Relaxed point defects in SrSc2Te4 (Pnma)

Each is one defect in a periodic cell, named by the atoms that it adds and removes. Nearby atoms may have rearranged, and its site needn't be the most stable one. Unless it was free, the lattice is the bulk crystal's, which may come from another functional.

One Te vacancy (Sc24Sr12Te47, charge +2), relaxed in r2SCAN+rVV10:
83
Lattice="0 -12.6878 0 -13.2028 0 0 0 0 -15.3682" pbc="T T T"
Te -11.568 -9.515 -14.865
Te -11.56 -5.287 -14.868
Te -11.566 -1.062 -14.865
Te -7.81 -5.282 -14.283
Te -7.822 -9.499 -14.219
Te -7.82 -1.069 -14.222
Sc -1.114 -9.514 -13.903
Sc -1.104 -5.285 -13.913
Sc -1.113 -1.054 -13.905
Sc -5.837 -7.389 -13.751
Sc -5.837 -3.179 -13.753
Sc -5.898 -11.627 -13.64
Te -3.918 -5.284 -12.955
Te -3.948 -9.515 -12.931
Te -3.946 -1.055 -12.935
Sr -10.07 -11.636 -12.727
Sr -10.081 -7.394 -12.736
Sr -10.082 -3.184 -12.735
Te -0.398 -11.625 -12.055
Te -0.409 -7.401 -12.058
Te -0.413 -3.165 -12.062
Te -6.97 -7.28 -11.046
Te -6.977 -3.291 -11.046
Te -7.085 -11.628 -10.913
Sr -3.435 -11.631 -10.351
Sr -3.446 -7.41 -10.331
Sr -3.451 -3.164 -10.331
Te -10.516 -9.516 -10.095
Te -10.541 -5.288 -10.108
Te -10.518 -1.063 -10.09
Sc -12.474 -11.633 -9.396
Sc -7.707 -9.301 -9.353
Sc -12.498 -7.393 -9.396
Sc -12.501 -3.187 -9.398
Sc -7.707 -1.267 -9.351
Sc -7.755 -5.285 -9.078
Te -1.227 -9.526 -8.786
Te -1.24 -5.286 -8.804
Te -1.227 -1.043 -8.788
Te -5.08 -9.598 -8.173
Te -4.984 -5.287 -8.168
Te -5.078 -0.98 -8.171
Te -8.266 -7.471 -7.205
Te -8.263 -3.101 -7.203
Te -11.764 -11.631 -6.582
Te -11.953 -3.207 -6.551
Te -11.956 -7.364 -6.549
Sc -5.495 -7.414 -6.237
Sc -5.491 -3.163 -6.232
Sc -5.197 -11.632 -6.121
Sc -0.615 -9.48 -5.974
Sc -0.74 -5.285 -5.956
Sc -0.614 -1.09 -5.98
Te -2.672 -7.436 -5.283
Te -2.671 -3.13 -5.281
Te -2.535 -11.628 -5.222
Sr -9.732 -5.287 -5.01
Sr -9.83 -9.452 -4.897
Sr -9.828 -1.118 -4.894
Te -6.311 -9.595 -4.469
Te -6.314 -0.98 -4.467
Te -6.212 -5.288 -4.424
Te -12.811 -9.514 -3.267
Te -12.797 -5.289 -3.291
Te -12.809 -1.066 -3.271
Sr -3.114 -5.283 -2.677
Sr -3.127 -9.509 -2.631
Sr -3.127 -1.057 -2.631
Te -9.291 -11.628 -2.39
Te -9.274 -7.395 -2.386
Te -9.273 -3.185 -2.388
Sc -7.325 -9.532 -1.693
Sc -7.316 -5.291 -1.741
Sc -7.33 -1.046 -1.695
Sc -12.11 -11.633 -1.412
Sc -12.107 -7.392 -1.426
Sc -12.105 -3.182 -1.427
Te -5.368 -7.415 -1.216
Te -5.37 -3.163 -1.215
Te -5.378 -11.634 -1.122
Te -1.655 -11.627 -0.473
Te -1.65 -7.398 -0.478
Te -1.646 -3.172 -0.478

One Sr vacancy (Sc24Sr11Te48, charge -2), relaxed in r2SCAN+rVV10:
83
Lattice="0 -12.6878 0 -13.2028 0 0 0 0 -15.3682" pbc="T T T"
Te -11.56 -9.544 -14.876
Te -11.557 -1.031 -14.878
Te -11.554 -5.286 -14.845
Te -7.847 -9.522 -14.246
Te -7.853 -5.282 -14.237
Te -7.843 -1.038 -14.245
Sc -1.096 -9.525 -13.925
Sc -1.114 -5.282 -13.913
Sc -1.091 -1.036 -13.929
Sc -5.917 -7.42 -13.686
Sc -5.916 -3.141 -13.688
Sc -5.946 -11.622 -13.645
Te -3.946 -9.504 -12.967
Te -3.946 -5.285 -12.954
Te -3.944 -1.061 -12.973
Sr -10.07 -7.533 -12.697
Sr -10.068 -3.04 -12.699
Te -0.492 -11.622 -12.074
Te -0.417 -7.4 -12.07
Te -0.416 -3.157 -12.072
Te -6.969 -11.624 -10.965
Te -7.009 -7.4 -10.984
Te -7.009 -3.164 -10.983
Sr -3.485 -11.63 -10.368
Sr -3.452 -7.403 -10.357
Sr -3.451 -3.164 -10.358
Te -10.536 -5.283 -10.145
Te -10.543 -9.517 -10.048
Te -10.543 -1.057 -10.044
Sc -12.456 -11.629 -9.472
Sc -12.466 -7.424 -9.394
Sc -12.468 -3.148 -9.391
Sc -7.734 -9.53 -9.164
Sc -7.728 -5.282 -9.15
Sc -7.731 -1.031 -9.162
Te -1.235 -9.513 -8.817
Te -1.223 -5.282 -8.807
Te -1.236 -1.05 -8.815
Te -4.964 -9.51 -8.176
Te -4.964 -5.284 -8.191
Te -4.961 -1.065 -8.171
Te -8.231 -11.623 -7.177
Te -8.238 -7.394 -7.19
Te -8.232 -3.171 -7.188
Te -11.984 -11.631 -6.573
Te -11.976 -7.391 -6.538
Te -11.976 -3.179 -6.535
Sc -5.485 -11.628 -6.235
Sc -5.492 -7.402 -6.242
Sc -5.49 -3.171 -6.236
Sc -0.708 -9.517 -5.977
Sc -0.712 -5.286 -5.957
Sc -0.709 -1.053 -5.974
Te -2.667 -11.625 -5.256
Te -2.67 -7.399 -5.259
Te -2.668 -3.168 -5.254
Sr -9.754 -9.515 -5.037
Sr -9.745 -5.285 -5.027
Sr -9.752 -1.05 -5.035
Te -6.184 -9.511 -4.388
Te -6.186 -5.288 -4.39
Te -6.184 -1.056 -4.387
Te -12.796 -9.519 -3.3
Te -12.788 -5.292 -3.277
Te -12.796 -1.057 -3.301
Sr -3.142 -9.508 -2.654
Sr -3.13 -5.282 -2.659
Sr -3.14 -1.051 -2.655
Te -9.26 -11.627 -2.442
Te -9.27 -7.404 -2.433
Te -9.27 -3.171 -2.436
Sc -7.31 -9.518 -1.681
Sc -7.324 -5.29 -1.707
Sc -7.313 -1.061 -1.683
Sc -12.077 -11.629 -1.418
Sc -12.094 -7.428 -1.404
Sc -12.094 -3.149 -1.408
Te -5.361 -7.386 -1.155
Te -5.363 -3.185 -1.159
Te -5.362 -11.633 -1.133
Te -1.646 -11.621 -0.515
Te -1.653 -7.39 -0.494
Te -1.651 -3.174 -0.494

One Sc vacancy (Sc23Sr12Te48, charge -3), relaxed in r2SCAN+rVV10:
83
Lattice="0 -12.6878 0 -13.2028 0 0 0 0 -15.3682" pbc="T T T"
Te -11.555 -9.525 -14.87
Te -11.55 -5.29 -14.877
Te -11.554 -1.052 -14.873
Te -7.836 -9.516 -14.228
Te -7.819 -5.281 -14.249
Te -7.838 -1.045 -14.23
Sc -1.102 -9.599 -13.878
Sc -1.104 -5.283 -13.927
Sc -1.101 -0.977 -13.883
Sc -5.892 -11.623 -13.619
Sc -5.876 -7.405 -13.637
Sc -5.879 -3.153 -13.637
Te -3.936 -9.519 -12.925
Te -3.921 -5.282 -12.95
Te -3.935 -1.049 -12.929
Sr -10.037 -7.401 -12.67
Sr -10.04 -3.175 -12.669
Sr -10.176 -11.634 -12.554
Te -0.411 -7.399 -12.098
Te -0.412 -3.167 -12.097
Te -0.408 -11.633 -12.047
Te -7.011 -11.633 -10.973
Te -6.946 -7.379 -10.97
Te -6.951 -3.195 -10.971
Sr -3.302 -11.632 -10.288
Sr -3.407 -7.403 -10.298
Sr -3.406 -3.169 -10.298
Te -10.509 -9.459 -10.137
Te -10.546 -5.289 -10.099
Te -10.51 -1.115 -10.128
Sc -12.494 -7.489 -9.403
Sc -12.492 -3.091 -9.4
Sc -7.816 -9.506 -9.175
Sc -7.814 -1.071 -9.171
Sc -7.748 -5.287 -9.137
Te -1.248 -9.464 -8.821
Te -1.192 -5.287 -8.829
Te -1.245 -1.106 -8.826
Te -5.007 -9.52 -8.201
Te -4.966 -5.287 -8.17
Te -5.004 -1.058 -8.196
Te -8.258 -11.629 -7.199
Te -8.234 -7.399 -7.173
Te -8.23 -3.176 -7.167
Te -11.975 -11.634 -6.581
Te -11.975 -7.391 -6.545
Te -11.971 -3.183 -6.543
Sc -5.503 -11.629 -6.273
Sc -5.472 -7.42 -6.245
Sc -5.468 -3.155 -6.24
Sc -0.677 -9.576 -6.06
Sc -0.676 -0.996 -6.065
Sc -0.724 -5.285 -5.99
Te -2.686 -11.629 -5.273
Te -2.662 -7.402 -5.247
Te -2.66 -3.168 -5.243
Sr -9.821 -9.55 -5.065
Sr -9.819 -1.021 -5.062
Sr -9.761 -5.288 -5.044
Te -6.199 -9.523 -4.389
Te -6.181 -5.29 -4.391
Te -6.2 -1.045 -4.388
Te -12.81 -9.509 -3.283
Te -12.788 -5.292 -3.289
Te -12.81 -1.073 -3.283
Sr -3.13 -9.509 -2.684
Sr -3.125 -5.284 -2.656
Sr -3.131 -1.057 -2.684
Te -9.269 -11.632 -2.425
Te -9.272 -7.41 -2.439
Te -9.271 -3.17 -2.441
Sc -7.317 -9.524 -1.71
Sc -7.316 -5.293 -1.734
Sc -7.319 -1.064 -1.711
Sc -12.099 -11.632 -1.455
Sc -12.11 -7.419 -1.436
Sc -12.109 -3.16 -1.439
Te -5.375 -11.636 -1.119
Te -5.372 -7.406 -1.132
Te -5.371 -3.174 -1.133
Te -1.66 -11.627 -0.542
Te -1.651 -7.415 -0.487
Te -1.651 -3.155 -0.49

One Sc vacancy (Sc23Sr12Te48, charge -2, atomic moments summing to 0.6 μB), relaxed in r2SCAN+rVV10:
83
Lattice="0 -12.6878 0 -13.2028 0 0 0 0 -15.3682" pbc="T T T"
Te -11.555 -9.524 -14.869
Te -11.552 -5.284 -14.879
Te -11.557 -1.05 -14.873
Te -7.838 -9.515 -14.222
Te -7.822 -5.279 -14.245
Te -7.837 -1.045 -14.226
Sc -1.106 -9.593 -13.878
Sc -1.107 -5.281 -13.928
Sc -1.105 -0.978 -13.878
Sc -5.894 -11.626 -13.624
Sc -5.88 -7.407 -13.646
Sc -5.881 -3.155 -13.644
Te -3.924 -5.284 -12.957
Te -3.937 -9.519 -12.929
Te -3.936 -1.049 -12.933
Sr -10.041 -7.398 -12.671
Sr -10.036 -3.168 -12.666
Sr -10.16 -11.634 -12.557
Te -0.396 -7.396 -12.099
Te -0.396 -3.167 -12.1
Te -0.388 -11.626 -12.043
Te -6.998 -11.628 -10.969
Te -6.955 -7.382 -10.971
Te -6.947 -3.194 -10.971
Sr -3.318 -11.639 -10.303
Sr -3.411 -7.405 -10.312
Sr -3.413 -3.17 -10.311
Te -10.513 -9.463 -10.125
Te -10.54 -5.287 -10.092
Te -10.511 -1.105 -10.124
Sc -12.477 -7.479 -9.398
Sc -12.48 -3.098 -9.397
Sc -7.806 -9.502 -9.175
Sc -7.812 -1.074 -9.176
Sc -7.739 -5.285 -9.135
Te -1.247 -9.479 -8.839
Te -1.194 -5.286 -8.837
Te -1.243 -1.107 -8.835
Te -4.99 -9.522 -8.199
Te -4.958 -5.29 -8.173
Te -5.001 -1.059 -8.197
Te -8.27 -11.624 -7.207
Te -8.239 -7.398 -7.177
Te -8.239 -3.175 -7.172
Te -11.985 -11.638 -6.535
Te -11.972 -7.395 -6.534
Te -11.97 -3.179 -6.531
Sc -5.508 -11.633 -6.271
Sc -5.477 -7.417 -6.243
Sc -5.478 -3.158 -6.245
Sc -0.7 -9.557 -6.058
Sc -0.706 -1.016 -6.068
Sc -0.725 -5.278 -5.994
Te -2.687 -11.631 -5.282
Te -2.663 -7.403 -5.261
Te -2.668 -3.176 -5.249
Sr -9.803 -9.544 -5.052
Sr -9.758 -5.289 -5.034
Sr -9.798 -1.03 -5.049
Te -6.205 -9.526 -4.392
Te -6.185 -5.291 -4.393
Te -6.205 -1.048 -4.391
Te -12.826 -9.518 -3.285
Te -12.8 -5.292 -3.287
Te -12.819 -1.061 -3.29
Sr -3.138 -9.513 -2.683
Sr -3.126 -5.286 -2.653
Sr -3.136 -1.058 -2.684
Te -9.27 -11.632 -2.421
Te -9.272 -7.413 -2.433
Te -9.269 -3.171 -2.436
Sc -7.314 -9.523 -1.702
Sc -7.315 -5.293 -1.727
Sc -7.316 -1.061 -1.705
Sc -12.096 -11.632 -1.447
Sc -12.104 -7.417 -1.441
Sc -12.102 -3.162 -1.445
Te -5.374 -11.637 -1.12
Te -5.369 -7.406 -1.134
Te -5.372 -3.177 -1.136
Te -1.658 -11.629 -0.537
Te -1.645 -7.421 -0.489
Te -1.646 -3.148 -0.492

One interstitial Te atom (Sc24Sr12Te49, charge -2), relaxed in r2SCAN+rVV10:
85
Lattice="0 -12.6878 0 -13.2028 0 0 0 0 -15.3682" pbc="T T T"
Te -11.465 -1.062 -15.088
Te -11.589 -9.514 -14.903
Te -11.586 -5.295 -14.905
Te -7.82 -9.501 -14.295
Te -7.817 -5.293 -14.293
Te -7.79 -1.053 -14.286
Sc -1.185 -9.464 -14.022
Sc -1.179 -5.332 -14.024
Sc -5.857 -11.638 -13.653
Sc -5.909 -7.399 -13.694
Sc -5.858 -3.156 -13.657
Sc -0.846 -1.049 -13.676
Te -4.003 -9.48 -12.982
Te -4 -5.316 -12.988
Te -3.905 -1.057 -12.951
Sr -9.919 -11.555 -12.881
Sr -9.925 -3.25 -12.884
Sr -10.07 -7.401 -12.734
Te -0.408 -7.402 -12.138
Te -0.774 -11.323 -12.03
Te -0.767 -3.469 -12.036
Te -11.798 -1.054 -11.589
Te -7.052 -11.674 -10.978
Te -7.016 -7.401 -11.007
Te -7.056 -3.12 -10.979
Sr -3.39 -7.399 -10.37
Sr -3.558 -11.621 -10.324
Sr -3.556 -3.18 -10.326
Te -10.531 -9.555 -10.186
Te -10.533 -5.243 -10.183
Sc -12.434 -11.773 -9.51
Sc -12.505 -7.398 -9.456
Sc -12.441 -3.025 -9.505
Sc -7.731 -9.51 -9.163
Sc -7.732 -5.287 -9.164
Sc -7.665 -1.058 -8.98
Te -1.206 -9.517 -8.835
Te -1.21 -5.282 -8.828
Te -1.311 -1.051 -8.807
Te -10.393 -1.058 -8.749
Te -4.955 -9.491 -8.211
Te -4.956 -5.313 -8.211
Te -4.913 -1.062 -8.107
Te -8.249 -7.4 -7.204
Te -8.124 -11.504 -7.106
Te -8.125 -3.299 -7.101
Te -11.973 -7.403 -6.605
Te -12.057 -11.55 -6.542
Te -12.055 -3.258 -6.54
Sc -5.489 -7.402 -6.268
Sc -5.416 -11.6 -6.214
Sc -5.417 -3.204 -6.21
Sc -0.75 -9.47 -6.005
Sc -0.75 -5.335 -6.001
Sc -0.713 -1.059 -6.004
Te -2.644 -11.618 -5.235
Te -2.703 -7.403 -5.227
Te -2.644 -3.183 -5.237
Sr -9.797 -1.056 -5.214
Sr -9.801 -9.507 -5.053
Sr -9.801 -5.299 -5.05
Te -6.156 -9.491 -4.392
Te -6.158 -5.317 -4.392
Te -6.152 -1.055 -4.405
Te -12.804 -1.064 -3.351
Te -12.809 -9.492 -3.319
Te -12.807 -5.319 -3.315
Sr -3.139 -9.545 -2.644
Sr -3.139 -5.252 -2.646
Sr -3.109 -1.054 -2.642
Te -9.27 -11.636 -2.499
Te -9.269 -7.405 -2.455
Te -9.272 -3.17 -2.506
Sc -7.313 -9.535 -1.764
Sc -7.319 -5.277 -1.764
Sc -7.328 -1.066 -1.783
Sc -12.127 -11.624 -1.506
Sc -12.083 -7.406 -1.477
Sc -12.128 -3.184 -1.507
Te -5.383 -7.401 -1.166
Te -5.375 -3.169 -1.152
Te -5.376 -11.644 -1.148
Te -1.675 -7.401 -0.603
Te -1.624 -11.683 -0.476
Te -1.626 -3.116 -0.476

One interstitial Te atom (Sc24Sr12Te49, charge -1, atomic moments summing to 0.6 μB), relaxed in r2SCAN+rVV10:
85
Lattice="0 -12.6878 0 -13.2028 0 0 0 0 -15.3682" pbc="T T T"
Te -11.564 -1.058 -14.996
Te -11.605 -9.496 -14.91
Te -11.605 -5.307 -14.911
Te -7.818 -9.48 -14.289
Te -7.811 -5.32 -14.288
Te -7.814 -1.056 -14.287
Sc -1.185 -9.472 -14.002
Sc -1.185 -5.331 -14.003
Sc -1.059 -1.052 -13.852
Sc -5.881 -11.622 -13.667
Sc -5.884 -7.403 -13.68
Sc -5.879 -3.171 -13.67
Te -3.988 -9.496 -12.965
Te -3.99 -5.307 -12.969
Te -3.957 -1.052 -12.964
Sr -9.938 -11.529 -12.942
Sr -9.937 -3.28 -12.944
Sr -10.075 -7.401 -12.73
Te -0.703 -11.447 -12.087
Te -0.416 -7.402 -12.128
Te -0.708 -3.345 -12.093
Te -11.548 -1.058 -11.401
Te -7.057 -11.677 -10.984
Te -7.015 -7.401 -11.003
Te -7.064 -3.122 -10.986
Sr -3.407 -7.399 -10.356
Sr -3.523 -11.623 -10.341
Sr -3.527 -3.178 -10.343
Te -10.53 -9.563 -10.192
Te -10.532 -5.239 -10.187
Sc -12.432 -11.736 -9.47
Sc -12.495 -7.401 -9.45
Sc -12.436 -3.062 -9.468
Sc -7.727 -9.514 -9.161
Sc -7.728 -5.283 -9.158
Sc -7.57 -1.056 -9
Te -1.203 -9.527 -8.852
Te -1.203 -5.27 -8.85
Te -10.364 -1.057 -8.771
Te -1.271 -1.054 -8.808
Te -4.957 -9.504 -8.21
Te -4.958 -5.297 -8.21
Te -4.87 -1.059 -8.1
Te -8.252 -7.401 -7.21
Te -8.13 -11.536 -7.107
Te -8.132 -3.263 -7.101
Te -11.975 -7.403 -6.604
Te -12.04 -11.562 -6.523
Te -12.043 -3.243 -6.519
Sc -5.489 -7.402 -6.275
Sc -5.42 -11.599 -6.205
Sc -5.421 -3.203 -6.202
Sc -0.742 -9.482 -6.012
Sc -0.745 -5.324 -6.012
Sc -0.71 -1.056 -5.987
Te -2.695 -7.404 -5.261
Te -2.643 -11.618 -5.243
Te -2.643 -3.181 -5.244
Sr -9.779 -1.055 -5.106
Sr -9.789 -9.508 -5.046
Sr -9.789 -5.298 -5.044
Te -6.173 -9.488 -4.396
Te -6.17 -5.319 -4.395
Te -6.169 -1.054 -4.4
Te -12.818 -9.498 -3.323
Te -12.819 -5.308 -3.319
Te -12.808 -1.061 -3.327
Sr -3.156 -9.527 -2.674
Sr -3.153 -5.272 -2.675
Sr -3.136 -1.053 -2.665
Te -9.281 -11.629 -2.459
Te -9.283 -3.175 -2.467
Te -9.278 -7.406 -2.445
Sc -7.313 -9.524 -1.759
Sc -7.319 -5.29 -1.76
Sc -7.325 -1.065 -1.765
Sc -12.128 -11.617 -1.496
Sc -12.103 -7.403 -1.494
Sc -12.127 -3.184 -1.498
Te -5.383 -11.639 -1.151
Te -5.377 -7.402 -1.161
Te -5.382 -3.175 -1.155
Te -1.685 -7.403 -0.587
Te -1.661 -11.647 -0.517
Te -1.657 -3.151 -0.519

One interstitial Sr atom (Sc24Sr13Te48, charge +2), relaxed in r2SCAN+rVV10:
85
Lattice="0 -12.6878 0 -13.2028 0 0 0 0 -15.3682" pbc="T T T"
Sr -9.328 -3.171 -15.36
Te -11.519 -9.517 -14.87
Te -11.636 -5.235 -14.862
Te -11.633 -1.109 -14.865
Te -7.824 -9.513 -14.237
Te -7.737 -5.437 -14.195
Te -7.735 -0.902 -14.197
Sc -1.059 -9.515 -13.922
Sc -1.174 -5.294 -13.865
Sc -1.172 -1.048 -13.868
Sc -5.817 -11.527 -13.618
Sc -5.816 -7.497 -13.618
Sc -5.85 -3.167 -13.61
Te -3.86 -9.514 -12.902
Te -3.949 -5.287 -12.906
Te -3.948 -1.053 -12.909
Sr -10.073 -11.642 -12.666
Sr -10.074 -7.399 -12.666
Sr -10.208 -3.179 -12.2
Te -0.392 -11.636 -12.069
Te -0.391 -7.39 -12.066
Te -0.431 -3.168 -12.022
Te -7.01 -11.635 -10.982
Te -7.008 -7.399 -10.982
Te -7.054 -3.172 -10.979
Sr -3.463 -11.64 -10.312
Sr -3.461 -7.394 -10.311
Sr -3.462 -3.172 -10.298
Te -10.559 -9.517 -10.097
Te -10.572 -5.336 -9.925
Te -10.571 -1.009 -9.93
Sc -12.53 -11.593 -9.37
Sc -12.531 -7.439 -9.37
Sc -12.574 -3.17 -9.289
Sc -7.73 -9.516 -9.164
Sc -7.705 -5.299 -9.112
Sc -7.705 -1.045 -9.113
Te -1.277 -9.514 -8.812
Te -1.259 -5.302 -8.808
Te -1.261 -1.037 -8.81
Te -4.976 -9.518 -8.212
Te -4.963 -5.293 -8.185
Te -4.963 -1.054 -8.185
Te -8.239 -11.597 -7.209
Te -8.239 -7.433 -7.207
Te -8.232 -3.171 -7.195
Te -12.021 -11.607 -6.543
Te -12.021 -7.43 -6.54
Te -12.024 -3.173 -6.499
Sc -5.489 -11.598 -6.266
Sc -5.489 -7.436 -6.266
Sc -5.475 -3.173 -6.276
Sc -0.76 -9.517 -5.972
Sc -0.767 -5.303 -5.979
Sc -0.769 -1.042 -5.981
Te -2.698 -11.62 -5.258
Te -2.696 -7.411 -5.259
Sr -9.797 -5.359 -5.191
Te -2.691 -3.171 -5.249
Sr -9.798 -0.984 -5.19
Sr -9.761 -9.517 -5.054
Te -6.197 -9.516 -4.394
Te -6.165 -5.303 -4.443
Te -6.166 -1.042 -4.444
Te -12.811 -9.518 -3.283
Te -12.85 -5.351 -3.307
Te -12.856 -0.997 -3.307
Te -9.286 -3.174 -2.896
Sr -3.116 -9.513 -2.656
Sr -3.169 -5.296 -2.666
Sr -3.168 -1.043 -2.667
Te -9.29 -11.628 -2.447
Te -9.289 -7.408 -2.446
Sc -7.237 -5.444 -1.86
Sc -7.237 -0.911 -1.86
Sc -7.328 -9.522 -1.735
Sc -12.421 -3.172 -1.575
Sc -12.103 -11.604 -1.445
Sc -12.102 -7.429 -1.444
Te -5.339 -11.598 -1.127
Te -5.339 -7.442 -1.127
Te -5.522 -3.176 -1.132
Te -1.638 -11.631 -0.466
Te -1.637 -7.396 -0.465
Te -1.808 -3.17 -0.442

One interstitial Sc atom (Sc25Sr12Te48, charge +3), relaxed in r2SCAN+rVV10:
85
Lattice="0 -12.6878 0 -13.2028 0 0 0 0 -15.3682" pbc="T T T"
Sc -9.458 -3.168 -15.352
Te -11.528 -9.517 -14.865
Te -11.537 -5.161 -14.897
Te -11.537 -1.181 -14.902
Te -7.862 -5.251 -14.252
Te -7.849 -9.513 -14.233
Te -7.864 -1.086 -14.247
Sc -1.076 -9.514 -13.923
Sc -1.149 -5.269 -13.872
Sc -1.149 -1.074 -13.873
Sc -5.823 -3.167 -13.654
Sc -5.867 -11.552 -13.622
Sc -5.867 -7.47 -13.619
Te -3.907 -9.514 -12.949
Te -3.956 -5.301 -12.941
Te -3.954 -1.039 -12.943
Sr -10.098 -11.635 -12.648
Sr -10.097 -7.403 -12.649
Sr -10.148 -3.181 -12.17
Te -0.388 -11.646 -12.086
Te -0.387 -7.379 -12.083
Te -0.409 -3.169 -12.023
Te -7.037 -11.662 -11.006
Te -7.038 -7.37 -11.005
Te -7.007 -3.172 -10.981
Sr -3.475 -11.632 -10.328
Sr -3.471 -7.403 -10.328
Sr -3.471 -3.173 -10.31
Te -10.565 -9.518 -10.099
Te -10.57 -5.341 -9.914
Te -10.571 -1.006 -9.923
Sc -12.535 -11.596 -9.365
Sc -12.535 -7.438 -9.365
Sc -12.565 -3.171 -9.277
Sc -7.738 -9.516 -9.172
Sc -7.702 -5.284 -9.102
Sc -7.704 -1.06 -9.103
Te -1.283 -9.516 -8.822
Te -1.261 -5.301 -8.816
Te -1.262 -1.039 -8.816
Te -4.992 -9.52 -8.216
Te -4.957 -5.301 -8.178
Te -4.96 -1.049 -8.181
Te -8.237 -11.599 -7.211
Te -8.237 -7.432 -7.211
Te -8.232 -3.171 -7.171
Te -12.016 -11.606 -6.539
Te -12.015 -7.431 -6.538
Te -12.015 -3.172 -6.483
Sc -5.494 -11.601 -6.258
Sc -5.492 -7.435 -6.257
Sc -5.46 -3.174 -6.277
Sc -0.761 -9.516 -5.985
Sc -0.761 -5.308 -5.991
Sc -0.765 -1.036 -5.991
Te -2.693 -11.618 -5.247
Te -2.691 -7.41 -5.249
Sr -9.784 -5.355 -5.154
Te -2.676 -3.172 -5.246
Sr -9.783 -0.99 -5.153
Sr -9.743 -9.517 -5.052
Te -6.183 -9.517 -4.378
Te -6.209 -5.286 -4.437
Te -6.208 -1.06 -4.436
Te -12.794 -9.518 -3.297
Te -12.818 -5.357 -3.31
Te -12.822 -0.993 -3.312
Sr -3.16 -5.297 -2.677
Sr -3.158 -1.043 -2.676
Sr -3.104 -9.513 -2.639
Te -9.295 -3.177 -2.649
Te -9.265 -11.637 -2.439
Te -9.266 -7.402 -2.438
Sc -7.224 -5.409 -1.828
Sc -7.221 -0.943 -1.827
Sc -7.321 -9.521 -1.725
Sc -12.409 -3.172 -1.593
Sc -12.07 -11.583 -1.471
Sc -12.071 -7.449 -1.47
Te -5.436 -3.175 -1.167
Te -5.347 -11.618 -1.092
Te -5.349 -7.422 -1.092
Te -1.596 -11.659 -0.468
Te -1.597 -7.368 -0.468
Te -1.776 -3.171 -0.45

One interstitial Sc atom (Sc25Sr12Te48, charge +2, atomic moments summing to 0.7 μB), loosely relaxed in r2SCAN+rVV10:
85
Lattice="0 -12.6878 0 -13.2028 0 0 0 0 -15.3682" pbc="T T T"
Te -11.539 -9.517 -14.872
Te -11.548 -5.21 -14.851
Te -11.548 -1.135 -14.848
Te -7.863 -5.257 -14.263
Te -7.861 -1.08 -14.262
Te -7.844 -9.512 -14.229
Sc -1.083 -9.514 -13.915
Sc -1.143 -5.263 -13.882
Sc -1.144 -1.079 -13.884
Sc -5.859 -3.166 -13.664
Sc -5.873 -11.576 -13.639
Sc -5.873 -7.442 -13.634
Te -3.925 -9.514 -12.957
Te -3.954 -5.292 -12.946
Te -3.955 -1.048 -12.945
Sr -10.102 -11.638 -12.659
Sr -10.102 -7.404 -12.658
Sr -10.163 -3.18 -12.2
Te -0.406 -11.643 -12.074
Te -0.403 -7.383 -12.072
Te -0.41 -3.169 -12.023
Te -7.04 -11.656 -11.005
Te -7.038 -7.376 -11.003
Te -7.021 -3.172 -10.978
Sr -3.476 -11.637 -10.343
Sr -3.471 -7.398 -10.343
Sr -3.469 -3.174 -10.326
Te -10.568 -9.518 -10.096
Te -10.573 -5.339 -9.921
Te -10.574 -1.008 -9.927
Sc -12.545 -11.598 -9.367
Sc -12.545 -7.436 -9.366
Sc -12.573 -3.172 -9.28
Sc -7.738 -9.515 -9.167
Sc -7.707 -5.285 -9.103
Sc -7.707 -1.058 -9.105
Te -1.291 -9.515 -8.812
Te -1.268 -5.299 -8.803
Te -1.269 -1.041 -8.804
Te -4.987 -9.52 -8.222
Te -4.959 -5.299 -8.183
Te -4.959 -1.052 -8.185
Te -8.245 -11.602 -7.207
Te -8.245 -7.429 -7.207
Te -8.239 -3.171 -7.174
Te -12.01 -11.608 -6.543
Te -12.01 -7.43 -6.541
Te -12.011 -3.174 -6.491
Sc -5.494 -11.601 -6.263
Sc -5.493 -7.434 -6.261
Sc -5.469 -3.174 -6.273
Sc -0.752 -9.517 -5.97
Sc -0.754 -5.307 -5.971
Sc -0.756 -1.039 -5.971
Te -2.695 -7.413 -5.252
Te -2.682 -3.172 -5.254
Te -2.695 -11.618 -5.249
Sr -9.792 -5.35 -5.139
Sr -9.793 -0.995 -5.137
Sr -9.751 -9.516 -5.042
Te -6.188 -9.518 -4.385
Te -6.191 -5.296 -4.442
Te -6.19 -1.051 -4.441
Te -12.792 -9.518 -3.282
Te -12.822 -5.339 -3.309
Te -12.82 -1.012 -3.309
Sr -3.141 -5.286 -2.666
Te -9.223 -3.176 -2.701
Sr -3.136 -1.053 -2.665
Sr -3.107 -9.512 -2.637
Te -9.265 -11.633 -2.439
Te -9.266 -7.404 -2.438
Sc -7.236 -5.384 -1.83
Sc -7.233 -0.968 -1.83
Sc -7.32 -9.519 -1.721
Sc -12.076 -11.614 -1.462
Sc -12.076 -7.42 -1.458
Sc -12.261 -3.174 -1.541
Te -5.42 -3.175 -1.154
Te -5.348 -11.622 -1.112
Te -5.349 -7.416 -1.11
Te -1.604 -11.652 -0.468
Te -1.605 -7.376 -0.466
Te -1.714 -3.171 -0.462
Sc -9.51 -3.168 -0.003
